Relaxed structures from a DFT study of interstitial Mo in Mo3Al (Pm-3n)

They can include metastable forms and reference structures, such as a clean host or a free molecule. Learned potentials proposed many of the starting structures, and made any amorphous part.

A periodic cell (Al32Mo97), relaxed in r2SCAN:
129
Lattice="9.8923 9.8923 0 9.8923 0 9.8923 9.8923 -9.8923 0" pbc="T T T"
Mo 12.328 -6.176 0.009
Mo 7.353 -6.149 0.019
Mo 7.454 -1.235 0.005
Al 5.086 -0.069 0.012
Mo 7.452 1.248 0.004
Mo 7.442 3.715 0.002
Al 14.807 4.955 0.007
Mo 7.417 6.163 0.002
Mo 12.353 6.197 0.011
Al 9.88 -4.806 0.069
Al 19.467 -0.317 0.317
Mo 2.93 1.3 0.277
Mo 9.905 -7.407 1.219
Mo 14.824 -2.484 1.232
Mo 9.886 -2.438 1.234
Mo 9.903 2.474 1.231
Mo 14.828 2.478 1.244
Mo 4.936 -2.481 1.251
Mo 5.042 2.503 1.285
Mo 9.895 7.292 1.274
Al 12.364 -2.487 2.433
Mo 8.657 -0.006 2.438
Mo 11.14 -0.005 2.439
Mo 13.607 -0.002 2.449
Mo 8.64 -4.956 2.48
Mo 11.13 -4.945 2.478
Mo 13.616 -4.946 2.467
Mo 16.085 -4.942 2.475
Al 7.414 -2.478 2.477
Al 17.309 -2.475 2.475
Mo 3.743 -0.019 2.538
Mo 6.207 0.001 2.506
Mo 16.055 -0.002 2.475
Mo 21.037 0.005 2.497
Al 7.458 2.473 2.487
Al 12.37 2.473 2.457
Al 17.304 2.471 2.464
Mo 8.659 4.933 2.484
Mo 11.131 4.938 2.48
Mo 13.596 4.949 2.48
Mo 16.063 4.949 2.484
Al 12.362 7.428 2.479
Al 12.371 -7.383 2.56
Mo 18.51 0.003 2.6
Mo 14.863 -7.422 3.736
Mo 9.893 -2.507 3.684
Mo 14.842 -2.475 3.698
Mo 19.782 -2.475 3.729
Mo 9.91 2.482 3.707
Mo 14.838 2.471 3.714
Mo 19.772 2.462 3.695
Mo 14.841 7.408 3.72
Mo 12.395 -1.285 4.85
Al 9.822 -0.012 4.806
Mo 17.317 -6.168 4.946
Al 14.841 -4.943 4.943
Mo 12.362 -3.736 4.92
Mo 17.309 -3.698 4.942
Al 14.829 0.001 4.948
Mo 7.413 1.238 4.945
Mo 12.369 1.216 4.892
Mo 12.358 3.705 4.941
Mo 17.304 3.704 4.943
Al 19.777 4.915 4.937
Mo 12.362 6.178 4.946
Mo 17.299 6.172 4.943
Mo 12.369 -6.186 4.961
Al 19.785 -4.948 4.954
Mo 7.411 -1.252 4.956
Mo 17.3 -1.232 4.959
Mo 22.262 -1.245 4.956
Al 19.8 0.007 4.978
Al 24.739 -0.007 4.977
Mo 17.304 1.24 4.954
Mo 22.266 1.229 4.962
Al 14.83 4.938 4.954
Mo 9.872 -2.538 6.148
Mo 14.822 -7.415 6.186
Mo 14.838 -2.467 6.168
Mo 19.782 -2.449 6.177
Mo 9.882 2.437 6.176
Mo 14.843 2.466 6.187
Mo 19.785 2.472 6.178
Mo 14.841 7.412 6.188
Mo 11.192 -0.278 6.961
Al 17.224 -7.413 7.383
Mo 13.598 -4.962 7.415
Mo 16.048 -4.921 7.421
Mo 18.499 -4.85 7.388
Mo 21 -4.893 7.415
Al 12.401 -2.56 7.413
Al 22.257 -2.457 7.414
Al 17.297 -2.434 7.419
Mo 8.673 0.013 7.407
Mo 16.076 0.018 7.41
Mo 18.553 0.012 7.418
Mo 21.026 0.007 7.42
Mo 23.497 0.001 7.42
Mo 25.981 -0.012 7.43
Al 12.407 2.515 7.377
Al 17.327 2.478 7.419
Al 22.252 2.468 7.424
Mo 16.07 4.946 7.421
Mo 18.539 4.936 7.414
Mo 21.013 4.93 7.41
Mo 13.596 4.951 7.426
Al 17.32 7.413 7.421
Mo 13.608 -0.009 7.456
Mo 19.506 -6.962 8.591
Mo 19.779 -2.439 8.643
Mo 19.791 2.472 8.649
Mo 19.789 7.394 8.639
Mo 14.839 -2.479 8.653
Mo 24.721 -2.48 8.652
Mo 14.891 2.477 8.675
Mo 24.714 2.482 8.663
Mo 10.919 1.028 8.865
Mo 17.277 -3.685 9.891
Mo 22.266 -3.707 9.874
Mo 27.075 -1.274 9.889
Mo 12.376 -1.219 9.879
Mo 22.258 -1.231 9.88
Al 19.801 0.017 9.875
Al 24.698 0.016 9.885
Mo 22.256 1.242 9.885
Mo 27.178 1.253 9.887
Mo 22.256 3.714 9.891
Al 14.836 4.938 9.891
Al 19.791 4.914 9.876

A periodic cell (Al32Mo97), relaxed in r2SCAN:
129
Lattice="9.8923 9.8923 0 9.8923 0 9.8923 9.8923 -9.8923 0" pbc="T T T"
Mo 9.909 -2.472 1.236
Mo 14.82 -2.471 1.236
Mo 9.925 2.47 1.234
Mo 14.805 2.469 1.234
Mo 9.689 -7.306 1.295
Mo 4.952 -2.549 1.252
Mo 5.151 2.592 1.297
Mo 9.885 7.346 1.251
Al 12.365 -7.433 2.436
Mo 8.635 -4.924 2.475
Mo 11.119 -4.947 2.463
Mo 13.61 -4.946 2.463
Mo 16.095 -4.923 2.476
Al 7.424 -2.471 2.468
Al 12.365 -2.479 2.472
Al 17.306 -2.47 2.469
Mo 3.736 -0.029 2.463
Mo 6.215 0.008 2.481
Mo 8.68 -0.009 2.47
Mo 11.138 -0.001 2.478
Mo 13.591 0 2.479
Mo 16.049 -0.009 2.47
Mo 18.513 0.007 2.483
Mo 20.992 -0.03 2.466
Al 7.505 2.474 2.488
Al 12.365 2.47 2.48
Al 17.226 2.473 2.488
Mo 8.668 4.949 2.475
Mo 11.135 4.941 2.473
Mo 13.594 4.94 2.473
Mo 16.062 4.948 2.475
Al 12.364 7.416 2.461
Mo 14.866 -7.413 3.72
Mo 9.898 -2.468 3.704
Mo 14.831 -2.468 3.705
Mo 19.78 -2.485 3.708
Mo 9.915 2.471 3.71
Mo 14.815 2.471 3.71
Mo 19.756 2.478 3.719
Mo 14.841 7.408 3.708
Mo 12.365 -6.181 4.916
Mo 17.311 -6.175 4.938
Al 9.892 -4.945 4.934
Al 14.837 -4.945 4.934
Mo 12.365 -3.716 4.937
Mo 17.311 -3.706 4.938
Mo 7.418 -1.24 4.938
Mo 12.364 -1.242 4.936
Mo 17.311 -1.24 4.938
Mo 22.257 -1.242 4.94
Al 4.943 -0.004 4.934
Al 9.894 -0.004 4.941
Al 14.836 -0.004 4.941
Al 19.786 -0.004 4.936
Mo 7.418 1.237 4.938
Mo 17.311 1.236 4.938
Mo 22.257 1.234 4.911
Mo 17.311 3.718 4.938
Al 9.892 4.947 4.943
Al 14.837 4.948 4.942
Mo 12.365 6.177 4.939
Mo 17.311 6.186 4.938
Mo 12.364 1.234 4.966
Mo 12.365 3.711 4.96
Mo 14.815 -7.421 6.166
Mo 9.888 -2.485 6.168
Mo 14.841 -2.484 6.168
Mo 19.79 -2.468 6.172
Mo 9.864 2.478 6.157
Mo 14.866 2.479 6.156
Mo 19.807 2.472 6.166
Mo 14.831 7.425 6.171
Al 17.226 -7.419 7.388
Mo 13.594 -4.952 7.403
Mo 16.062 -4.944 7.402
Mo 18.527 -4.925 7.401
Mo 21.012 -4.947 7.413
Al 12.364 -2.476 7.415
Al 17.316 -2.471 7.408
Al 22.257 -2.479 7.404
Mo 8.621 0.007 7.393
Mo 11.1 -0.03 7.412
Mo 13.629 -0.03 7.412
Mo 16.108 0.008 7.395
Mo 18.572 -0.009 7.407
Mo 21.03 -0.001 7.398
Mo 23.484 0 7.397
Mo 25.941 -0.009 7.406
Al 12.365 2.46 7.44
Al 17.397 2.474 7.388
Al 22.257 2.47 7.396
Mo 13.61 4.947 7.413
Mo 18.56 4.949 7.402
Mo 21.027 4.941 7.403
Mo 16.095 4.97 7.4
Al 17.306 7.422 7.407
Mo 19.581 -7.306 8.582
Mo 14.844 -2.549 8.624
Mo 19.801 -2.472 8.641
Mo 24.713 -2.471 8.64
Mo 19.817 2.47 8.643
Mo 24.697 2.469 8.642
Mo 15.044 2.593 8.579
Mo 19.777 7.346 8.625
Mo 17.241 -6.161 9.884
Mo 22.258 -6.097 9.884
Al 19.752 -4.91 9.884
Mo 17.292 -3.713 9.884
Mo 22.257 -3.685 9.884
Mo 17.444 -1.266 9.884
Mo 27.069 -1.266 9.884
Mo 12.362 -1.246 9.884
Mo 22.257 -1.234 9.884
Al 15.148 -0.308 9.884
Al 29.362 -0.3 9.884
Al 19.834 0.009 9.884
Al 24.679 0.009 9.884
Mo 22.257 1.245 9.884
Mo 11.324 1.303 9.887
Mo 13.419 1.313 9.882
Mo 17.396 1.253 9.884
Mo 27.116 1.253 9.884
Mo 17.382 3.732 9.884
Mo 22.257 3.706 9.884
Al 19.811 4.916 9.884
Al 24.704 4.914 9.884
Al 14.87 4.986 9.884
Mo 17.331 6.181 9.884
Mo 22.257 6.186 9.884

A periodic cell (Al32Mo97), relaxed in r2SCAN:
129
Lattice="9.8923 9.8923 0 9.8923 0 9.8923 9.8923 -9.8923 0" pbc="T T T"
Mo 7.41 -6.177 0
Al 9.891 -4.95 0.006
Al 4.95 -4.943 0.004
Mo 7.427 -3.713 0.011
Mo 12.366 -3.719 0.026
Mo 7.424 -1.244 0.021
Mo 12.364 -1.242 0.037
Al 14.809 0 0.03
Mo 7.424 1.244 0.021
Mo 12.364 1.241 0.037
Mo 7.427 3.713 0.011
Mo 12.366 3.718 0.027
Al 4.95 4.942 0.004
Al 9.891 4.949 0.006
Mo 7.41 6.176 0
Al 9.904 0 0.055
Mo 9.866 -7.423 1.213
Mo 4.949 -2.472 1.231
Mo 14.835 -2.481 1.247
Mo 4.949 2.471 1.232
Mo 14.835 2.481 1.247
Mo 9.864 7.418 1.212
Mo 9.894 -2.487 1.25
Mo 9.894 2.487 1.25
Mo 21.098 -0.009 1.423
Al 12.354 -7.449 2.476
Mo 11.129 -4.974 2.477
Mo 13.606 -4.969 2.477
Mo 8.653 -4.944 2.477
Mo 16.071 -4.948 2.477
Al 7.416 -2.481 2.477
Al 12.365 -2.489 2.477
Al 17.311 -2.469 2.477
Mo 3.799 0 2.477
Mo 6.21 0 2.477
Mo 8.66 0 2.477
Mo 11.14 0 2.477
Mo 13.601 0 2.477
Mo 16.081 0 2.476
Mo 18.541 0 2.479
Al 7.416 2.48 2.477
Al 12.365 2.488 2.477
Al 17.311 2.468 2.477
Mo 8.653 4.944 2.477
Mo 16.072 4.947 2.477
Mo 11.129 4.974 2.477
Mo 13.606 4.968 2.477
Al 12.354 7.448 2.477
Mo 21.091 0.008 3.517
Mo 14.841 -7.421 3.722
Mo 9.894 -2.487 3.704
Mo 14.835 -2.481 3.706
Mo 19.758 -2.472 3.742
Mo 9.894 2.486 3.704
Mo 14.835 2.481 3.707
Mo 19.757 2.475 3.742
Mo 14.84 7.421 3.722
Mo 17.319 -6.18 4.943
Al 14.842 -4.951 4.949
Al 19.783 -4.943 4.948
Mo 12.366 -3.718 4.927
Mo 7.423 -1.244 4.933
Mo 12.364 -1.242 4.917
Al 9.904 0 4.899
Al 14.811 0 4.923
Mo 7.423 1.243 4.932
Mo 12.365 1.241 4.917
Mo 12.366 3.718 4.927
Al 19.783 4.944 4.948
Al 14.842 4.95 4.949
Mo 17.319 6.179 4.944
Mo 12.373 -6.165 4.978
Mo 17.303 -3.716 4.954
Mo 17.241 -1.259 4.957
Al 4.985 0 4.982
Mo 17.241 1.259 4.957
Mo 17.302 3.716 4.954
Mo 12.373 6.165 4.978
Mo 22.372 -1.302 5.153
Mo 22.373 1.303 5.154
Al 19.487 -0.001 5.264
Mo 14.863 -7.41 6.207
Mo 9.886 -2.478 6.162
Mo 14.844 -2.483 6.174
Mo 19.794 -2.491 6.221
Mo 9.886 2.477 6.162
Mo 14.844 2.482 6.174
Mo 19.794 2.49 6.221
Mo 14.862 7.409 6.207
Al 12.369 -2.497 7.337
Mo 8.629 0 7.289
Mo 11.148 0 7.338
Al 12.368 2.496 7.337
Al 17.316 -7.417 7.418
Mo 13.613 -4.947 7.423
Mo 16.081 -4.947 7.423
Mo 18.547 -4.947 7.423
Mo 21.024 -4.946 7.423
Al 17.317 -2.477 7.428
Mo 13.627 0 7.352
Mo 16.076 0 7.403
Mo 25.967 0 7.442
Al 17.317 2.477 7.428
Mo 13.612 4.946 7.423
Mo 16.081 4.946 7.423
Mo 18.547 4.946 7.423
Mo 21.024 4.946 7.423
Al 17.317 7.416 7.418
Al 22.26 -2.496 7.507
Mo 21.04 0 7.51
Mo 23.519 0 7.493
Al 22.26 2.496 7.508
Mo 18.521 0 7.556
Mo 19.795 -7.403 8.626
Mo 14.864 -2.484 8.638
Mo 14.864 2.484 8.639
Mo 19.795 7.403 8.626
Mo 19.778 -2.478 8.685
Mo 24.735 -2.483 8.672
Mo 19.778 2.478 8.685
Mo 24.735 2.482 8.672
Al 9.585 0.002 9.585
Mo 12.489 -1.306 9.69
Mo 12.487 1.304 9.691
Mo 22.266 -6.165 9.868
Mo 27.13 -1.26 9.89
Al 14.881 0 9.864
Mo 27.13 1.26 9.89
Mo 22.266 6.163 9.867
